Relaxed crystal structures

ThRe2Si2C (P4/mmm), relaxed in r2SCAN:
{"group": "P4/mmm", "cell": {"a": 4.179, "c": 5.293}, "sites": [["Th", "1a", 0, 0, 0], ["Re", "2e", 0, 0.5, 0.5], ["Si", "2h", 0.5, 0.5, 0.2228], ["C", "1b", 0, 0, 0.5]]}

UW2Si2C (P4/mmm), relaxed in r2SCAN:
{"group": "P4/mmm", "cell": {"a": 4.21, "c": 5.253}, "sites": [["U", "1a", 0, 0, 0], ["W", "2e", 0, 0.5, 0.5], ["Si", "2h", 0.5, 0.5, 0.2188], ["C", "1b", 0, 0, 0.5]]}

UV2Si2C (P4/mmm), relaxed in r2SCAN:
{"group": "P4/mmm", "cell": {"a": 4.057, "c": 5.202}, "sites": [["U", "1a", 0, 0, 0], ["V", "2e", 0, 0.5, 0.5], ["Si", "2h", 0.5, 0.5, 0.2263], ["C", "1b", 0, 0, 0.5]]}

ThNb2Si2C (P4/mmm), relaxed in r2SCAN:
{"group": "P4/mmm", "cell": {"a": 4.324, "c": 5.542}, "sites": [["Th", "1a", 0, 0, 0], ["Nb", "2e", 0, 0.5, 0.5], ["Si", "2h", 0.5, 0.5, 0.2124], ["C", "1b", 0, 0, 0.5]]}
